Relaxed point defects in ZrN (Fm-3m)

Each is one defect in a periodic cell, named by the atoms that it adds and removes. Nearby atoms may have rearranged, and its site needn't be the most stable one. Unless it was free, the lattice is the bulk crystal's, which may come from another functional.

Ge in place of one Zr atom (GeN27Zr26), relaxed in PBEsol:
54
Lattice="6.8283 0 -6.8283 -6.8283 -6.8283 0 0 6.8283 -6.8283" pbc="T T T"
N 0 0 -11.372
N 2.274 2.274 -11.382
Zr 4.546 2.282 -11.375
Zr 2.282 4.546 -11.375
N 4.554 4.554 -11.382
N 0 -2.273 -9.101
N -2.273 0 -9.101
Zr 0 0 -9.072
N 2.273 0 -9.101
N 0 2.273 -9.101
Zr 2.282 2.282 -9.11
N 4.554 2.274 -9.103
Zr 4.546 4.546 -9.11
N 2.274 4.554 -9.103
N 0 -4.544 -6.828
N -2.273 -2.273 -6.828
N 2.273 -2.273 -6.828
Zr 0 -2.244 -6.828
N -4.544 0 -6.828
Zr -2.244 0 -6.828
N 0 0 -6.828
Zr 2.244 0 -6.828
N 4.544 0 -6.828
Zr 0 2.244 -6.828
N -2.273 2.273 -6.828
N 2.273 2.273 -6.828
Zr 4.551 2.277 -6.828
N 0 4.544 -6.828
Zr 2.277 4.551 -6.828
N -2.274 -4.554 -4.554
Zr 0 -4.551 -4.551
N -4.554 -2.274 -4.554
N 0 -2.273 -4.556
Zr -4.551 0 -4.551
N -2.273 0 -4.556
Zr 0 0 -4.584
N 2.273 0 -4.556
Zr 4.551 0 -4.551
N 0 2.273 -4.556
Zr 0 4.551 -4.551
Zr -4.546 -4.546 -4.546
Zr -2.282 -2.282 -4.546
N -4.554 -4.554 -2.274
Zr -2.282 -4.546 -2.282
Zr -4.546 -2.282 -2.282
N -2.274 -2.274 -2.274
Zr 0 -2.277 -2.277
Zr -2.277 0 -2.277
N 0 0 -2.284
Zr 2.277 0 -2.277
Zr 0 2.277 -2.277
Zr -4.551 -4.551 0
Zr -2.277 -2.277 0
Ge 0 0 0

Ge in place of one N atom (GeN26Zr27), relaxed in PBEsol:
54
Lattice="6.8283 0 -6.8283 -6.8283 -6.8283 0 0 6.8283 -6.8283" pbc="T T T"
N -0.02 -0.02 -11.381
Ge 2.276 2.276 -11.381
N 4.572 4.572 -11.381
Zr 6.828 4.553 -11.381
Zr 4.553 6.828 -11.381
N 0.001 -2.277 -9.105
Zr 2.276 -2.275 -9.104
N -2.277 0.001 -9.105
Zr 0.001 0.001 -9.105
N 2.276 -0.02 -9.085
Zr -2.275 2.276 -9.104
N -0.02 2.276 -9.085
N 4.572 2.276 -9.085
Zr 6.828 2.276 -9.104
N 2.276 4.572 -9.085
Zr 4.551 4.551 -9.105
Zr 2.276 6.828 -9.104
Zr 2.276 2.276 -8.937
N -0.02 -4.552 -6.848
N -2.277 -2.277 -6.828
Zr 0.001 -2.277 -6.828
N 2.276 -2.256 -6.848
N -4.552 -0.02 -6.848
Zr -2.277 0.001 -6.828
N 0.001 0.001 -6.828
Zr 2.276 -0.001 -6.829
N 4.551 0.001 -6.828
N -2.256 2.276 -6.848
Zr -0.001 2.276 -6.829
N 2.276 2.276 -6.77
Zr 4.553 2.276 -6.829
N 0.001 4.551 -6.828
Zr 2.276 4.553 -6.829
N -2.334 -4.552 -4.552
Zr -0.167 -4.552 -4.552
N -4.552 -2.334 -4.552
Zr -2.275 -2.275 -4.552
N -0.02 -2.256 -4.552
Zr 2.276 -2.109 -4.552
Zr -4.552 -0.167 -4.552
N -2.256 -0.02 -4.552
Zr -0.001 -0.001 -4.552
N 2.276 0.058 -4.552
Zr -2.109 2.276 -4.552
N 0.058 2.276 -4.552
Zr 2.276 2.276 -4.552
N -4.552 -4.552 -2.334
N -2.277 -2.277 -2.277
Zr 0.001 -2.277 -2.277
Zr -2.277 0.001 -2.277
N 0.001 0.001 -2.277
Zr -4.552 -4.552 -0.167
Zr -6.828 -6.828 0.001
Zr -2.277 -2.277 0.001
